Relaxed structures: Fm-3m BaSe(100) on R-3m RbLuO2(10-11)

6 cells of BaSe(100) on 6 of RbLuO2(10-11), with [01-3] along [2-531]; the film is strained by +4.9% and −4.2% in the plane and +0.1% along its normal. The learned potential PET-MAD placed the film on the substrate, for up to three pairs of terminations. DFT then relaxed up to 6 Å on each side of the interface, with the rest of the substrate held and the rest of the film rigid, and the same atoms of each slab alone.

The interface (36 Ba, 42 Lu, 84 O, 42 Rb and 36 Se atoms), relaxed in r2SCAN+rVV10:
240
Lattice="-8.4161 6.5175 0 -3.3664 -13.0349 0 0 0 53.76" pbc="T T F"
Rb -3.369 -8.421 6.772
Rb -5.052 -1.903 6.772
Rb -6.735 4.614 6.772
O -8.474 -7.167 8.486
O -4.993 -7.139 8.46
O -10.157 -0.649 8.486
O -6.676 -0.622 8.46
O -3.424 -0.649 8.486
O -8.36 5.896 8.46
Lu -6.736 -6.204 9.33
Lu -8.419 0.314 9.33
Lu -1.687 0.314 9.33
Lu -10.098 -6.112 9.408
Lu -3.365 -6.112 9.408
Lu -5.049 0.406 9.408
O -3.387 -11.332 10.085
O -8.393 -4.83 10.097
O -5.07 -4.814 10.085
O -1.66 -4.83 10.097
O -6.753 1.703 10.085
O -3.343 1.688 10.097
Rb -5.058 -9.182 10.393
Rb -10.096 -2.65 10.435
Rb -6.741 -2.664 10.393
Rb -3.363 -2.651 10.435
Rb -8.424 3.853 10.393
Rb -5.046 3.867 10.435
O -6.729 -6.917 11.345
O -8.412 -0.4 11.345
O -1.679 -0.4 11.345
O -10.101 -6.898 11.376
O -3.368 -6.898 11.376
O -5.051 -0.381 11.376
Lu -3.375 -12.127 12.159
Lu -8.409 -5.611 12.162
Lu -5.058 -5.61 12.159
Lu -1.676 -5.611 12.162
Lu -6.741 0.908 12.159
Lu -3.359 0.906 12.162
O -5.049 -10.898 12.96
O -10.098 -4.38 12.953
O -6.732 -4.38 12.96
O -3.365 -4.38 12.953
O -8.415 2.137 12.96
O -5.049 2.137 12.953
Rb -6.733 -8.691 13.594
Rb -3.366 -8.691 13.594
Rb -8.416 -2.174 13.594
Rb -5.05 -2.174 13.594
Rb -1.683 -2.174 13.594
Rb -6.733 4.344 13.594
O -3.366 -12.976 14.241
O -8.416 -6.459 14.241
O -5.05 -6.459 14.241
O -1.683 -6.459 14.241
O -6.733 0.059 14.241
O -3.366 0.059 14.241
Lu -10.099 -5.215 15.036
Lu -6.733 -5.215 15.036
Lu -3.366 -5.215 15.036
Lu -8.416 1.302 15.036
Lu -5.05 1.302 15.036
Lu -1.683 1.303 15.036
O -3.366 -10.489 15.831
O -8.416 -3.971 15.831
O -5.05 -3.971 15.831
O -1.683 -3.971 15.831
O -6.733 2.546 15.831
O -3.366 2.546 15.831
Rb -8.416 -8.256 16.477
Rb -5.05 -8.256 16.477
Rb -10.099 -1.739 16.477
Rb -6.733 -1.739 16.477
Rb -3.366 -1.739 16.477
Rb -8.416 4.779 16.477
O -10.099 -6.024 17.123
O -6.733 -6.024 17.123
O -3.366 -6.024 17.123
O -8.416 0.494 17.123
O -5.05 0.494 17.123
O -1.683 0.494 17.123
Lu -3.366 -11.298 17.919
Lu -8.416 -4.78 17.919
Lu -5.05 -4.78 17.919
Lu -1.683 -4.78 17.919
Lu -6.733 1.737 17.919
Lu -3.366 1.737 17.919
O -5.05 -10.054 18.714
O -10.099 -3.537 18.714
O -6.733 -3.537 18.714
O -3.366 -3.537 18.714
O -8.416 2.981 18.714
O -5.05 2.981 18.714
Rb -6.733 -7.822 19.36
Rb -3.366 -7.822 19.36
Rb -8.416 -1.304 19.36
Rb -5.05 -1.304 19.36
Rb -1.683 -1.304 19.36
Rb -6.733 5.213 19.36
O -3.366 -12.107 20.006
O -8.416 -5.589 20.006
O -5.05 -5.589 20.006
O -1.683 -5.589 20.006
O -6.733 0.928 20.006
O -3.366 0.928 20.006
Lu -5.05 -10.863 20.802
Lu -10.099 -4.346 20.802
Lu -6.733 -4.345 20.802
Lu -3.366 -4.346 20.802
Lu -8.416 2.172 20.802
Lu -5.05 2.172 20.802
O -6.733 -9.619 21.597
O -3.366 -9.619 21.597
O -8.416 -3.102 21.597
O -5.05 -3.102 21.597
O -1.683 -3.102 21.597
O -6.733 3.416 21.597
Rb -8.416 -7.387 22.243
Rb -5.05 -7.387 22.243
Rb -10.099 -0.869 22.243
Rb -6.733 -0.869 22.243
Rb -3.366 -0.869 22.243
Rb -8.416 5.648 22.243
O -5.036 -11.663 22.874
O -6.737 -5.167 22.882
O -3.35 -5.153 22.875
O -10.107 -5.14 22.88
O -8.419 1.383 22.863
O -5.062 1.356 22.881
Lu -6.738 2.594 23.637
Lu -3.38 -10.419 23.676
Lu -8.415 -3.951 23.654
Lu -5.038 -3.949 23.668
Lu -1.696 -3.922 23.668
Lu -3.347 2.578 23.677
O -10.105 -2.669 24.434
O -6.71 -2.677 24.423
O -5.023 3.831 24.448
O -8.433 3.868 24.419
O -3.364 -2.67 24.528
O -5.073 -9.184 24.563
Rb -8.403 -0.382 25.024
Rb -10.123 -6.851 25.18
Rb -5.139 -0.443 25.246
Rb -1.595 -0.368 25.234
Rb -3.369 -6.879 25.34
Rb -6.645 -6.919 25.515
O -5.035 -4.703 25.699
O -3.353 1.73 25.695
O -6.786 1.768 25.732
O -3.369 -11.166 25.751
O -8.415 -4.738 25.792
O -1.655 -4.701 25.778
Lu -6.744 -3.38 26.415
Lu -10.091 -3.342 26.437
Lu -5.098 3.014 26.388
Lu -8.417 3.228 26.421
Lu -3.348 -3.459 26.53
Lu -5.005 -9.959 26.58
O -8.396 -2.223 26.964
O -6.687 4.227 27.005
O -3.342 -8.74 27.343
O -1.7 -2.257 27.344
O -5.051 -2.566 27.532
O -6.842 -9.287 27.637
Rb -3.411 -0.024 27.894
Rb -9.259 -0.05 28.025
Rb -8.649 -6.999 28.146
Se -4.176 -11.286 29.884
Ba -3.508 -7.99 29.919
Ba -5.522 -3.141 30.134
Ba -1.399 -1.597 30.079
Se -2.47 -4.666 30.242
Ba -7.132 -9.775 30.289
Se -6.437 -6.412 30.436
Se -8.731 -2.217 30.582
Se -6.827 4.233 30.634
Se -4.761 0.042 30.654
Ba -9.53 -5.326 30.888
Ba -7.714 1.043 30.896
Se -7.207 -9.873 33.745
Se -3.345 -7.809 33.682
Ba -6.343 -6.62 33.729
Ba -2.55 -4.504 33.681
Se -5.562 -3.353 33.731
Se -1.593 -1.271 33.668
Ba -4.223 -11.01 33.755
Ba -8.648 -2.24 33.828
Ba -4.633 -0.157 33.817
Se -9.51 -5.511 33.914
Se -7.805 0.997 33.923
Ba -6.927 4.249 33.854
Se -4.159 -10.99 37.087
Ba -7.245 -9.904 37.087
Ba -3.317 -7.731 37.087
Se -6.403 -6.645 37.087
Ba -9.489 -5.559 37.087
Se -2.476 -4.472 37.087
Ba -5.561 -3.386 37.087
Se -8.648 -2.3 37.087
Ba -1.634 -1.214 37.087
Se -4.72 -0.127 37.087
Ba -7.806 0.959 37.087
Se -6.964 4.218 37.087
Ba -4.159 -10.99 40.394
Se -7.245 -9.904 40.394
Se -3.317 -7.731 40.394
Ba -6.403 -6.645 40.394
Se -9.489 -5.559 40.394
Ba -2.476 -4.472 40.394
Se -5.561 -3.386 40.394
Ba -8.648 -2.3 40.394
Se -1.634 -1.214 40.394
Ba -4.72 -0.127 40.394
Se -7.806 0.959 40.394
Ba -6.964 4.218 40.394
Se -4.156 -10.992 43.701
Ba -7.24 -9.901 43.707
Ba -3.313 -7.729 43.707
Se -6.401 -6.647 43.701
Ba -9.485 -5.557 43.707
Se -2.473 -4.474 43.701
Ba -5.557 -3.384 43.707
Se -8.645 -2.302 43.701
Ba -1.629 -1.212 43.707
Se -4.717 -0.129 43.701
Ba -7.801 0.961 43.707
Se -6.962 4.215 43.701
Ba -4.155 -10.993 46.927
Ba -6.399 -6.649 46.927
Ba -2.472 -4.476 46.927
Ba -8.643 -2.304 46.927
Ba -4.716 -0.131 46.927
Ba -6.96 4.214 46.927
Se -7.24 -9.908 46.953
Se -3.313 -7.735 46.953
Se -9.485 -5.563 46.953
Se -5.557 -3.39 46.953
Se -1.63 -1.218 46.953
Se -7.801 0.955 46.953

The strained slab of Fm-3m BaSe(100) alone (36 Ba and 36 Se atoms), relaxed in r2SCAN+rVV10:
72
Lattice="-8.4161 6.5175 0 -3.3664 -13.0349 0 0 0 30.24" pbc="T T F"
Se -4.15 -10.984 6.905
Ba -7.237 -9.897 6.93
Ba -3.31 -7.726 6.933
Se -6.394 -6.639 6.904
Ba -9.482 -5.553 6.934
Se -2.466 -4.468 6.908
Ba -5.552 -3.381 6.933
Se -8.639 -2.294 6.906
Ba -1.625 -1.208 6.931
Se -4.709 -0.121 6.905
Ba -7.799 0.962 6.938
Se -6.955 4.225 6.904
Ba -4.155 -10.981 10.156
Se -7.24 -9.896 10.16
Se -3.313 -7.724 10.161
Ba -6.398 -6.638 10.154
Se -9.483 -5.551 10.16
Ba -2.471 -4.465 10.156
Se -5.556 -3.378 10.16
Ba -8.642 -2.293 10.154
Se -1.629 -1.207 10.161
Ba -4.714 -0.12 10.153
Se -7.801 0.967 10.159
Ba -6.959 4.227 10.153
Se -4.155 -10.981 13.47
Ba -7.241 -9.895 13.47
Ba -3.313 -7.722 13.47
Se -6.399 -6.636 13.47
Ba -9.485 -5.55 13.47
Se -2.471 -4.463 13.47
Ba -5.557 -3.377 13.47
Se -8.643 -2.291 13.47
Ba -1.63 -1.205 13.47
Se -4.716 -0.118 13.47
Ba -7.802 0.968 13.47
Se -6.96 4.227 13.47
Ba -4.155 -10.981 16.777
Se -7.241 -9.895 16.777
Se -3.313 -7.722 16.777
Ba -6.399 -6.636 16.777
Se -9.485 -5.55 16.777
Ba -2.471 -4.463 16.777
Se -5.557 -3.377 16.777
Ba -8.643 -2.291 16.777
Se -1.63 -1.205 16.777
Ba -4.716 -0.118 16.777
Se -7.802 0.968 16.777
Ba -6.96 4.227 16.777
Se -4.152 -10.983 20.084
Ba -7.236 -9.892 20.089
Ba -3.309 -7.72 20.089
Se -6.396 -6.638 20.084
Ba -9.48 -5.547 20.089
Se -2.469 -4.465 20.084
Ba -5.553 -3.375 20.089
Se -8.641 -2.293 20.084
Ba -1.625 -1.202 20.089
Se -4.713 -0.12 20.084
Ba -7.797 0.97 20.089
Se -6.957 4.224 20.084
Ba -4.151 -10.984 23.309
Se -7.236 -9.899 23.336
Se -3.309 -7.726 23.336
Ba -6.395 -6.64 23.309
Se -9.48 -5.553 23.336
Ba -2.467 -4.467 23.309
Se -5.553 -3.381 23.336
Ba -8.639 -2.294 23.309
Se -1.625 -1.208 23.336
Ba -4.712 -0.122 23.309
Se -7.797 0.964 23.336
Ba -6.956 4.223 23.309
